Relaxed surfaces of Ga5As4 (I-4m2)

Miller indices refer to the conventional cell with roughly a = 4.0 Å, c = 50.9 Å. A slab's termination, or an adsorbate's site, needn't be the most stable one. Unless it was free, the lattice is the bulk crystal's, which may come from another functional.

A (101) slab (24 As and 30 Ga atoms), relaxed in r2SCAN+rVV10 with the first 20 atoms held:
54
Lattice="3.956 0 0 -1.978 26.1823 0 0 0 25.4169" pbc="T T F"
Ga 1.978 24.094 10.557
As 1.978 2.628 10.915
Ga 0 4.052 11.023
As 1.978 8.312 11.345
Ga 0 9.729 11.453
As 1.978 13.987 11.775
Ga 0 15.407 11.883
As 1.978 19.66 12.205
Ga 0 21.084 12.313
Ga 1.978 25.585 12.654
Ga 1.978 1.042 12.778
As 0 5.327 13.103
Ga 1.978 6.74 13.21
As 0 11 13.533
Ga 1.978 12.419 13.64
As 0 16.675 13.963
Ga 1.978 18.097 14.07
As 0 22.359 14.393
Ga 1.978 23.795 14.502
As 1.978 2.329 14.859
As 1.978 2.799 6.661
As 1.978 8.468 7.127
Ga 0 3.93 7.462
As 1.978 14.134 7.554
Ga 0 9.613 7.888
As 1.978 19.784 7.991
Ga 0 15.278 8.313
Ga 1.978 1.454 8.707
Ga 0 20.912 8.763
As 0 5.648 9.155
Ga 1.978 7.094 9.182
Ga 0 0.039 9.277
As 0 11.329 9.584
Ga 1.978 12.769 9.617
As 0 16.992 10.01
Ga 1.978 18.427 10.062
As 0 22.682 10.408
Ga 0 3.792 15.063
As 1.978 8.04 15.298
Ga 0 9.47 15.483
As 1.978 13.718 15.729
Ga 0 15.148 15.915
Ga 1.978 0.413 16.249
As 1.978 19.382 16.151
Ga 0 20.806 16.347
Ga 1.978 25.211 16.568
Ga 1.978 6.09 16.722
Ga 1.978 11.765 17.144
As 0 4.847 17.302
Ga 1.978 17.435 17.574
As 0 10.518 17.723
Ga 1.978 23.103 17.831
As 0 16.19 18.156
As 0 21.882 18.536

A (101) slab (24 As and 30 Ga atoms), relaxed in r2SCAN+rVV10 with the first 20 atoms held:
54
Lattice="3.956 0 0 -1.978 26.1823 0 0 0 25.4333" pbc="T T F"
Ga 0 21.383 10.574
Ga 1.978 25.883 10.915
Ga 1.978 1.341 11.039
As 0 5.626 11.364
Ga 1.978 7.039 11.471
As 0 11.299 11.793
Ga 1.978 12.718 11.901
As 0 16.974 12.223
Ga 1.978 18.396 12.331
As 0 22.658 12.654
Ga 1.978 24.094 12.763
As 1.978 2.628 13.12
Ga 0 4.052 13.228
As 1.978 8.312 13.551
Ga 0 9.729 13.658
As 1.978 13.987 13.981
Ga 0 15.407 14.088
As 1.978 19.66 14.411
Ga 0 21.084 14.519
Ga 1.978 25.585 14.859
As 0 5.852 7.1
Ga 1.978 1.268 7.638
As 0 11.464 7.574
Ga 1.978 6.994 7.874
As 0 17.109 7.992
Ga 1.978 12.61 8.334
Ga 1.978 26.168 8.27
As 0 22.799 8.594
Ga 1.978 18.245 8.767
As 1.978 3.068 9.221
Ga 0 4.516 9.172
Ga 1.978 23.855 9.488
As 1.978 8.657 9.611
Ga 0 10.096 9.633
As 1.978 14.319 10.036
Ga 0 15.758 10.061
As 1.978 19.95 10.466
Ga 1.978 1.009 15.037
As 0 5.339 15.318
Ga 1.978 6.767 15.502
As 0 11.026 15.748
Ga 1.978 12.454 15.926
As 0 16.682 16.174
Ga 1.978 23.608 16.244
Ga 1.978 18.102 16.338
Ga 0 3.346 16.703
As 0 22.275 16.728
Ga 0 9.069 17.162
As 1.978 2.107 17.267
Ga 0 14.735 17.601
As 1.978 7.826 17.74
Ga 0 20.263 18.057
As 1.978 13.492 18.176
As 1.978 19.039 18.636

A (001) slab (16 As and 20 Ga atoms), relaxed in r2SCAN+rVV10 with the first 26 atoms held:
36
Lattice="5.5947 0 0 0 5.5947 0 0 0 40.0475" pbc="T T F"
As 0 0 11.267
As 2.797 2.797 11.267
Ga 1.399 1.399 12.685
Ga 4.196 4.196 12.685
As 2.797 0 14.11
As 0 2.797 14.11
Ga 4.196 1.399 15.532
Ga 1.399 4.196 15.532
As 0 0 16.956
As 2.797 2.797 16.956
Ga 1.399 1.399 18.379
Ga 4.196 4.196 18.379
As 2.797 0 19.802
As 0 2.797 19.802
Ga 4.196 1.399 21.226
Ga 1.399 4.196 21.226
As 0 0 22.648
As 2.797 2.797 22.648
Ga 1.399 1.399 24.074
Ga 4.196 4.196 24.074
As 2.797 0 25.491
As 0 2.797 25.491
Ga 4.196 1.399 26.92
Ga 1.399 4.196 26.92
As 0 0 28.348
As 2.797 2.797 28.348
Ga 1.399 1.398 8.138
As 5.382 3.01 8.294
As 3.011 5.381 8.293
Ga 4.196 1.398 9.82
Ga 1.399 4.196 9.82
Ga 1.142 1.656 29.803
Ga 4.452 3.94 29.804
Ga 2.797 0.001 30.936
Ga 4.708 1.911 31.649
Ga 0.886 3.684 31.65

A (1 1 18) slab (48 As and 60 Ga atoms), relaxed in r2SCAN+rVV10 with the first 36 atoms held:
108
Lattice="5.5947 0 0 0 36.269 0 0 0 24.2776" pbc="T T F"
As 0 8.691 11.035
Ga 4.196 10.69 11.02
As 0 12.689 11.004
Ga 4.196 14.696 10.997
As 0 0.712 11.113
Ga 4.196 2.708 11.095
As 0 4.702 11.075
Ga 4.196 6.699 11.058
Ga 0 16.851 11.132
Ga 4.196 34.986 11.132
Ga 4.196 23.012 11.244
As 0 25.012 11.229
Ga 4.196 27.003 11.206
As 0 29 11.189
Ga 4.196 30.994 11.169
As 0 32.99 11.151
Ga 4.196 19.006 11.267
As 0 21.014 11.26
As 2.797 6.749 13.049
Ga 1.399 8.748 13.033
As 2.797 10.747 13.018
Ga 1.399 12.755 13.011
Ga 1.399 0.766 13.108
As 2.797 2.76 13.088
Ga 1.399 4.758 13.071
Ga 2.797 14.909 13.146
Ga 1.399 33.044 13.146
As 2.797 35.039 13.127
As 2.797 23.07 13.243
Ga 1.399 25.061 13.22
As 2.797 27.058 13.203
Ga 1.399 29.053 13.183
As 2.797 31.049 13.165
Ga 1.399 17.064 13.28
As 2.797 19.072 13.274
Ga 1.399 21.071 13.258
As 0.165 12.511 6.73
As 0.078 16.462 6.695
As 0.174 4.612 6.83
As 0.178 8.569 6.781
As 0.172 0.635 6.867
As 0.172 28.922 6.944
As 0.171 32.917 6.905
As 0.189 24.922 6.972
Ga 4.567 10.549 7.429
Ga 4.53 14.458 7.407
Ga 4.579 2.632 7.519
Ga 4.577 6.604 7.481
Ga 4.604 22.915 7.638
Ga 4.581 26.926 7.627
Ga 4.58 30.927 7.593
Ga 4.579 34.919 7.555
Ga 4.343 18.167 7.692
Ga 5.265 20.506 7.716
Ga 1.322 12.571 8.915
Ga 1.262 16.505 8.863
Ga 1.348 0.671 9.039
Ga 1.348 4.654 9.003
Ga 1.345 8.629 8.959
As 2.77 10.605 9.024
As 2.734 14.563 9.013
As 2.766 2.663 9.105
As 2.766 6.641 9.07
Ga 1.35 28.95 9.116
Ga 1.348 32.95 9.077
As 2.765 34.946 9.141
Ga 1.338 24.941 9.163
As 2.765 26.943 9.212
As 2.765 30.951 9.178
As 2.778 22.937 9.259
Ga 2.574 18.575 9.369
Ga 1.544 20.822 9.38
Ga 4.341 10.939 14.897
Ga 5.371 13.185 14.909
As 5.575 8.824 15.019
As 5.562 0.809 15.1
As 5.563 4.817 15.066
Ga 4.135 6.82 15.115
As 5.562 33.084 15.136
Ga 4.148 2.811 15.161
As 5.564 25.119 15.207
As 5.564 29.098 15.172
Ga 4.145 31.089 15.238
Ga 4.145 35.08 15.2
As 5.531 17.197 15.265
As 5.568 21.156 15.254
Ga 4.143 23.132 15.319
Ga 4.145 27.107 15.275
Ga 4.059 15.255 15.415
Ga 4.119 19.19 15.363
Ga 1.807 8.846 16.64
Ga 2.468 11.255 16.561
Ga 1.546 13.593 16.586
Ga 1.782 0.834 16.685
Ga 1.784 4.834 16.651
Ga 1.781 33.111 16.723
Ga 1.769 21.211 16.848
Ga 1.78 25.156 16.796
Ga 1.782 29.128 16.759
Ga 1.733 17.302 16.871
As 2.97 2.839 17.334
As 2.987 6.839 17.306
As 2.971 27.149 17.448
As 2.969 31.125 17.411
As 2.968 35.112 17.372
As 2.962 19.25 17.547
As 2.975 23.191 17.496
As 2.876 15.299 17.582

A (100) slab (48 As and 60 Ga atoms), relaxed in r2SCAN+rVV10 with the first 36 atoms held:
108
Lattice="3.956 0 0 0 52.215 0 0 0 23.8301" pbc="T T F"
As 1.978 3.085 10.926
Ga 0 4.513 10.926
As 1.978 8.785 10.926
Ga 0 10.206 10.926
As 1.978 14.477 10.926
Ga 0 15.901 10.926
As 1.978 20.166 10.926
Ga 0 21.594 10.926
Ga 1.978 26.108 10.926
Ga 0 27.752 10.926
As 1.978 32.049 10.926
Ga 0 33.467 10.926
As 1.978 37.738 10.926
Ga 0 39.161 10.926
As 1.978 43.43 10.926
Ga 0 44.856 10.926
As 1.978 49.13 10.926
Ga 0 50.57 10.926
Ga 0 0 12.904
Ga 1.978 1.645 12.904
As 0 5.942 12.904
Ga 1.978 7.359 12.904
As 0 11.631 12.904
Ga 1.978 13.054 12.904
As 0 17.322 12.904
Ga 1.978 18.748 12.904
As 0 23.022 12.904
Ga 1.978 24.463 12.904
As 0 29.193 12.904
Ga 1.978 30.621 12.904
As 0 34.893 12.904
Ga 1.978 36.314 12.904
As 0 40.584 12.904
Ga 1.978 42.009 12.904
As 0 46.273 12.904
Ga 1.978 47.702 12.904
As 1.978 2.871 6.739
As 1.978 8.621 6.711
As 1.978 14.302 6.705
As 1.978 19.945 6.701
As 1.978 31.931 6.669
As 1.978 37.582 6.704
As 1.978 43.261 6.71
As 1.978 49.286 6.955
Ga 0 27.664 7.238
Ga 0 33.133 7.348
Ga 0 4.071 7.413
Ga 0 9.818 7.382
Ga 0 15.5 7.375
Ga 0 21.131 7.376
Ga 1.978 26.182 7.436
Ga 0 38.782 7.376
Ga 0 44.46 7.382
Ga 0 50.266 7.989
Ga 1.978 30.759 8.839
Ga 1.978 1.687 8.9
As 0 5.954 8.937
Ga 1.978 7.395 8.86
As 0 11.66 8.943
Ga 1.978 13.097 8.867
As 0 17.337 8.938
Ga 1.978 18.772 8.884
As 0 22.992 8.905
As 0 34.934 8.946
Ga 1.978 36.373 8.86
As 0 40.615 8.942
Ga 1.978 42.053 8.865
As 0 46.309 8.93
Ga 1.978 47.751 8.864
As 0 29.305 8.987
Ga 1.978 24.383 9.144
Ga 0 0.25 9.36
Ga 1.978 26.358 14.47
Ga 0 50.491 14.686
As 1.978 3.198 14.843
As 1.978 8.827 14.884
As 1.978 14.508 14.888
As 1.978 20.202 14.901
Ga 0 27.794 14.93
As 1.978 32.062 14.893
As 1.978 37.767 14.887
As 1.978 43.445 14.892
Ga 0 44.879 14.946
As 1.978 49.099 14.925
Ga 0 4.651 14.991
Ga 0 10.265 14.97
Ga 0 15.945 14.965
Ga 0 21.644 14.966
Ga 0 33.502 14.97
Ga 0 39.205 14.964
Ga 1.978 24.159 15.842
Ga 0 0.074 16.394
Ga 1.978 18.353 16.448
Ga 1.978 30.179 16.417
Ga 1.978 35.925 16.448
Ga 1.978 7.025 16.482
Ga 1.978 12.674 16.454
Ga 1.978 41.607 16.455
Ga 1.978 47.238 16.455
Ga 1.978 1.557 16.592
As 0 23.178 16.875
As 0 11.475 17.126
As 0 17.154 17.12
As 0 28.978 17.091
As 0 34.729 17.119
As 0 40.409 17.125
As 0 46.052 17.13
As 0 5.823 17.162
